Relaxed structures: C2/c GdNbO4(22-1) on R-3m Sb2Te3(0001)

2 cells of GdNbO4(22-1) on 6 of Sb2Te3(0001), with [102] along [10-10]; the film is strained by −1.1% and −3.7% in the plane and +3.5% along its normal. The learned potential PET-MAD placed the film on the substrate, for up to three pairs of terminations. DFT then relaxed up to 6 Å on each side of the interface, with the rest of the substrate held and the rest of the film rigid, and the same atoms of each slab alone.

The interface (28 Gd, 28 Nb, 112 O, 36 Sb and 54 Te atoms), relaxed in r2SCAN+rVV10:
258
Lattice="0 7.4168 0 -12.8462 0 0 0 0 64.8" pbc="T T F"
Te -12.841 0 6.556
Te -8.559 0 6.556
Te -4.277 0 6.556
Te -10.7 3.709 6.556
Te -6.418 3.709 6.556
Te -2.136 3.709 6.556
Sb -10.701 1.239 8.248
Sb -6.419 1.239 8.248
Sb -2.137 1.239 8.248
Sb -12.842 4.948 8.248
Sb -8.56 4.948 8.248
Sb -4.278 4.948 8.248
Te -12.844 2.474 10.22
Te -8.562 2.474 10.22
Te -4.28 2.474 10.22
Te -10.703 6.183 10.22
Te -6.421 6.183 10.22
Te -2.139 6.183 10.22
Sb -8.564 0 12.187
Sb -4.282 0 12.187
Sb 0 0 12.187
Sb -10.705 3.708 12.187
Sb -6.423 3.708 12.187
Sb -2.141 3.708 12.187
Te -10.705 1.236 13.888
Te -6.423 1.236 13.888
Te -2.141 1.236 13.888
Te -8.564 4.944 13.888
Te -4.282 4.944 13.888
Te 0 4.944 13.888
Te -8.564 2.472 16.917
Te -4.282 2.472 16.917
Te 0 2.472 16.917
Te -10.705 6.181 16.917
Te -6.423 6.181 16.917
Te -2.141 6.181 16.917
Sb -8.564 0 18.618
Sb -4.282 0 18.618
Sb 0 0 18.618
Sb -10.705 3.708 18.618
Sb -6.423 3.708 18.618
Sb -2.141 3.708 18.618
Te -10.705 1.236 20.592
Te -6.423 1.236 20.592
Te -2.141 1.236 20.592
Te -8.564 4.944 20.592
Te -4.282 4.944 20.592
Te 0 4.944 20.592
Sb -8.564 2.472 22.566
Sb -4.282 2.472 22.566
Sb 0 2.472 22.566
Sb -10.705 6.181 22.566
Sb -6.423 6.181 22.566
Sb -2.141 6.181 22.566
Te -8.564 0 24.267
Te -4.282 0 24.267
Te 0 0 24.267
Te -10.705 3.708 24.267
Te -6.423 3.708 24.267
Te -2.141 3.708 24.267
Te -10.705 1.236 27.296
Te -6.423 1.236 27.296
Te -2.141 1.236 27.296
Te -8.564 4.944 27.296
Te -4.282 4.944 27.296
Te 0 4.944 27.296
Sb -8.564 2.472 28.997
Sb -4.282 2.472 28.997
Sb 0 2.472 28.997
Sb -10.705 6.181 28.997
Sb -6.423 6.181 28.997
Sb -2.141 6.181 28.997
Te -8.536 7.408 30.901
Te -10.733 3.729 31.044
Te -6.41 3.758 30.954
Te -4.294 7.413 30.955
Te -0.024 7.355 30.954
Te -2.158 3.729 31.065
Sb -10.696 1.185 32.901
Sb -6.448 1.221 32.947
Sb -2.179 1.172 32.964
Sb -8.576 4.945 32.953
Sb -4.297 4.942 32.971
Sb -12.84 4.865 33.052
Te -8.635 2.476 34.545
Te -12.783 2.288 34.59
Te -4.292 2.456 34.58
Te -10.663 6.16 34.677
Te -2.188 6.198 34.743
Te -6.483 6.335 34.715
O -6.609 4.002 36.318
O -0.317 4.433 36.43
O -1.615 2.061 37.45
O -4.029 3.844 37.498
O -10.492 3.878 37.458
O -4.176 0.634 37.613
O -10.595 0.682 37.622
O -8.02 2.043 37.56
Nb -3.306 2.246 38.142
Nb -9.745 2.302 38.147
Nb -6.403 4.048 38.054
Nb -12.832 4.178 38.126
Gd -6.429 0.515 38.176
Gd -0.015 0.578 38.176
Gd -9.809 5.942 38.207
Gd -3.388 5.917 38.177
O -5.64 5.793 38.377
O -12.022 5.869 38.564
O -8.098 4.528 38.815
O -5.693 2.445 38.926
O -12.159 2.495 38.913
O -1.668 4.559 38.902
O -8.409 0.045 39.319
O -1.993 0.076 39.292
O -9.66 2.485 40.014
O -3.196 2.451 40.017
O -12.405 0.23 40.442
O -5.954 0.175 40.412
O -3.674 5.652 40.416
O -10.07 5.67 40.45
O -6.144 4.325 40.849
O -12.561 4.351 40.872
Nb -8.366 0.379 41.171
Nb -1.939 0.408 41.154
Gd -5.181 2.246 41.236
Gd -11.619 2.272 41.248
Gd -8.426 4.106 41.157
Gd -2.009 4.117 41.176
Nb -11.764 6.013 41.181
Nb -5.342 5.978 41.193
O -7.494 1.989 41.594
O -1.079 2.014 41.624
O -10.052 0.607 41.922
O -3.623 0.598 41.925
O -7.686 6.196 41.91
O -1.279 6.218 41.895
O -10.33 3.799 42.482
O -3.907 3.799 42.482
O -11.677 6.234 43.018
O -5.254 6.234 43.018
O -11.951 1.917 43.561
O -5.528 1.917 43.561
O -7.865 3.845 43.559
O -1.442 3.845 43.559
O -8.059 0.56 43.878
O -1.636 0.56 43.878
Gd -10.353 0.328 44.257
Gd -3.93 0.328 44.257
Nb -7.227 2.211 44.257
Nb -0.804 2.211 44.257
Nb -10.233 4.009 44.329
Nb -3.81 4.009 44.329
Gd -7.11 5.892 44.324
Gd -0.687 5.892 44.324
O -9.403 5.663 44.693
O -2.98 5.663 44.693
O -9.594 2.371 45.022
O -3.171 2.371 45.022
O -11.935 4.3 45.018
O -5.512 4.3 45.018
O -12.209 7.4 45.566
O -5.786 7.4 45.566
O -7.133 2.418 46.102
O -0.71 2.418 46.102
O -9.744 0.029 46.643
O -3.321 0.029 46.643
O -7.407 5.518 46.645
O -0.984 5.518 46.645
O -9.938 4.161 46.962
O -3.515 4.161 46.962
Gd -12.232 3.929 47.341
Gd -5.809 3.929 47.341
Nb -9.106 5.811 47.341
Nb -2.683 5.811 47.341
Nb -12.112 0.193 47.413
Nb -5.689 0.193 47.413
Gd -8.989 2.076 47.408
Gd -2.566 2.076 47.408
O -11.282 1.847 47.777
O -4.859 1.847 47.777
O -7.391 0.484 48.102
O -0.968 0.484 48.102
O -11.472 5.972 48.106
O -5.049 5.972 48.106
O -7.664 3.584 48.65
O -1.241 3.584 48.65
O -9.012 6.019 49.186
O -2.589 6.019 49.186
O -9.286 1.702 49.729
O -2.863 1.702 49.729
O -11.623 3.63 49.727
O -5.2 3.63 49.727
O -11.817 0.345 50.046
O -5.394 0.345 50.046
Gd -7.688 0.113 50.425
Gd -1.265 0.113 50.425
Nb -10.985 1.995 50.425
Nb -4.562 1.995 50.425
Nb -7.568 3.794 50.497
Nb -1.145 3.794 50.497
Gd -10.868 5.677 50.492
Gd -4.445 5.677 50.492
O -6.738 5.448 50.861
O -0.315 5.448 50.861
O -6.928 2.156 51.19
O -0.505 2.156 51.19
O -9.27 4.085 51.186
O -2.846 4.085 51.186
O -9.543 7.184 51.734
O -3.12 7.184 51.734
O -10.891 2.203 52.27
O -4.468 2.203 52.27
O -11.191 5.345 52.781
O -4.768 5.345 52.781
O -7.1 7.23 52.821
O -0.676 7.23 52.821
O -7.297 3.975 53.123
O -0.874 3.975 53.123
Gd -9.609 3.722 53.485
Gd -3.186 3.722 53.485
Nb -6.444 5.602 53.527
Nb -0.021 5.602 53.527
Nb -9.416 0.022 53.554
Nb -2.994 0.022 53.554
Gd -12.783 1.899 53.558
Gd -6.36 1.899 53.558
O -8.63 1.69 53.822
O -2.207 1.69 53.822
O -11.123 0.356 54.247
O -4.699 0.356 54.247
O -8.828 5.755 54.243
O -2.405 5.755 54.243
O -11.554 3.502 54.733
O -5.131 3.502 54.733
O -12.805 5.957 55.384
O -6.382 5.957 55.384
O -6.684 1.433 55.831
O -0.261 1.433 55.831
O -9.079 3.497 55.823
O -2.656 3.497 55.823
O -9.165 0.129 56.155
O -2.742 0.129 56.155
Gd -11.381 0.075 56.417
Gd -4.958 0.075 56.417
Gd -8.358 5.413 56.435
Gd -1.935 5.413 56.435
Nb -11.452 3.715 56.603
Nb -5.029 3.715 56.603
Nb -8.361 1.828 56.653
Nb -1.938 1.828 56.653
O -10.592 5.368 57.1
O -4.169 5.368 57.1
O -6.74 3.996 57.232
O -0.317 3.996 57.232
O -10.761 2.095 57.264
O -4.337 2.095 57.264
O -8.049 1.615 58.336
O -1.625 1.615 58.336

The strained slab of C2/c GdNbO4(22-1) alone (28 Gd, 28 Nb and 112 O atoms), relaxed in r2SCAN+rVV10:
168
Lattice="0 7.4168 0 -12.8462 0 0 0 0 35.84" pbc="T T F"
O -6.775 4.376 6.901
O -0.351 4.374 6.901
O -8.066 2.053 8.001
O -1.644 2.051 8
O -10.498 3.883 7.982
O -4.075 3.882 7.981
O -10.627 0.662 8.126
O -4.204 0.661 8.126
Nb -6.456 4.157 8.582
Nb -0.032 4.157 8.582
Nb -9.77 2.292 8.652
Nb -3.348 2.292 8.652
Gd -6.461 0.583 8.763
Gd -0.038 0.584 8.762
Gd -9.854 5.931 8.79
Gd -3.431 5.931 8.79
O -12.076 5.855 9.069
O -5.653 5.854 9.071
O -12.163 2.502 9.442
O -5.74 2.501 9.442
O -8.129 4.558 9.416
O -1.706 4.558 9.415
O -8.445 0.075 9.86
O -2.022 0.075 9.86
O -9.668 2.486 10.529
O -3.245 2.486 10.528
O -12.423 0.233 10.99
O -6 0.233 10.991
O -10.113 5.678 11.001
O -3.69 5.678 11.001
O -12.595 4.347 11.439
O -6.172 4.347 11.439
Nb -8.388 0.409 11.718
Nb -1.965 0.409 11.717
Gd -8.454 4.116 11.709
Gd -2.031 4.116 11.709
Nb -11.807 6.007 11.735
Nb -5.384 6.007 11.735
Gd -11.632 2.283 11.776
Gd -5.208 2.283 11.776
O -7.525 2.019 12.156
O -1.101 2.019 12.156
O -7.715 6.218 12.449
O -1.292 6.218 12.449
O -10.069 0.631 12.473
O -3.646 0.631 12.473
O -10.351 3.81 13.027
O -3.928 3.81 13.027
O -11.698 6.245 13.564
O -5.275 6.245 13.564
O -11.972 1.928 14.106
O -5.549 1.928 14.106
O -7.887 3.856 14.104
O -1.464 3.856 14.104
O -8.081 0.571 14.423
O -1.657 0.571 14.423
Gd -10.374 0.339 14.802
Gd -3.951 0.339 14.802
Nb -7.249 2.221 14.802
Nb -0.826 2.221 14.802
Nb -10.254 4.02 14.874
Nb -3.831 4.02 14.874
Gd -7.131 5.903 14.869
Gd -0.708 5.903 14.869
O -9.424 5.674 15.239
O -3.001 5.674 15.239
O -9.615 2.382 15.567
O -3.192 2.382 15.567
O -11.956 4.311 15.563
O -5.533 4.311 15.563
O -12.23 7.411 16.111
O -5.807 7.411 16.111
O -7.154 2.429 16.648
O -0.731 2.429 16.648
O -9.766 0.04 17.188
O -3.342 0.04 17.188
O -7.428 5.529 17.19
O -1.005 5.529 17.19
O -9.96 4.172 17.507
O -3.536 4.172 17.507
Gd -12.253 3.939 17.886
Gd -5.83 3.939 17.886
Nb -9.128 5.822 17.886
Nb -2.704 5.822 17.886
Nb -12.133 0.204 17.958
Nb -5.71 0.204 17.958
Gd -9.01 2.087 17.953
Gd -2.587 2.087 17.953
O -11.303 1.858 18.323
O -4.88 1.858 18.323
O -7.412 0.495 18.647
O -0.989 0.495 18.647
O -11.494 5.983 18.651
O -5.071 5.983 18.651
O -7.686 3.595 19.196
O -1.263 3.595 19.196
O -9.033 6.029 19.732
O -2.61 6.029 19.732
O -9.307 1.713 20.274
O -2.884 1.713 20.274
O -11.645 3.64 20.272
O -5.221 3.64 20.272
O -11.838 0.356 20.591
O -5.415 0.356 20.591
Gd -7.709 0.123 20.97
Gd -1.286 0.123 20.97
Nb -11.007 2.006 20.971
Nb -4.583 2.006 20.971
Nb -7.589 3.804 21.042
Nb -1.166 3.804 21.042
Gd -10.889 5.688 21.038
Gd -4.466 5.688 21.038
O -6.759 5.458 21.407
O -0.336 5.458 21.407
O -6.949 2.167 21.735
O -0.526 2.167 21.735
O -9.291 4.096 21.731
O -2.868 4.096 21.731
O -9.565 7.195 22.28
O -3.141 7.195 22.28
O -10.912 2.213 22.816
O -4.489 2.213 22.816
O -11.212 5.356 23.326
O -4.789 5.356 23.326
O -7.121 7.241 23.366
O -0.698 7.241 23.366
O -7.318 3.986 23.669
O -0.895 3.986 23.669
Gd -9.63 3.733 24.03
Gd -3.207 3.733 24.03
Nb -9.438 0.033 24.099
Nb -3.015 0.033 24.099
Gd -12.804 1.91 24.103
Gd -6.381 1.91 24.103
Nb -6.465 5.613 24.072
Nb -0.042 5.613 24.072
O -8.651 1.7 24.368
O -2.228 1.7 24.368
O -11.144 0.367 24.792
O -4.721 0.367 24.792
O -8.85 5.766 24.788
O -2.427 5.766 24.788
O -11.576 3.513 25.279
O -5.153 3.513 25.279
O -12.826 5.968 25.929
O -6.403 5.968 25.929
O -6.705 1.443 26.377
O -0.282 1.443 26.377
O -9.1 3.508 26.368
O -2.677 3.508 26.368
O -9.186 0.14 26.7
O -2.763 0.14 26.7
Gd -11.402 0.086 26.963
Gd -4.979 0.086 26.963
Gd -8.379 5.423 26.98
Gd -1.956 5.423 26.98
Nb -11.473 3.726 27.149
Nb -5.05 3.726 27.149
Nb -8.382 1.839 27.198
Nb -1.959 1.839 27.198
O -10.613 5.379 27.646
O -4.19 5.379 27.646
O -10.782 2.106 27.809
O -4.359 2.106 27.809
O -6.761 4.007 27.777
O -0.338 4.007 27.777
O -8.07 1.626 28.881
O -1.647 1.626 28.881
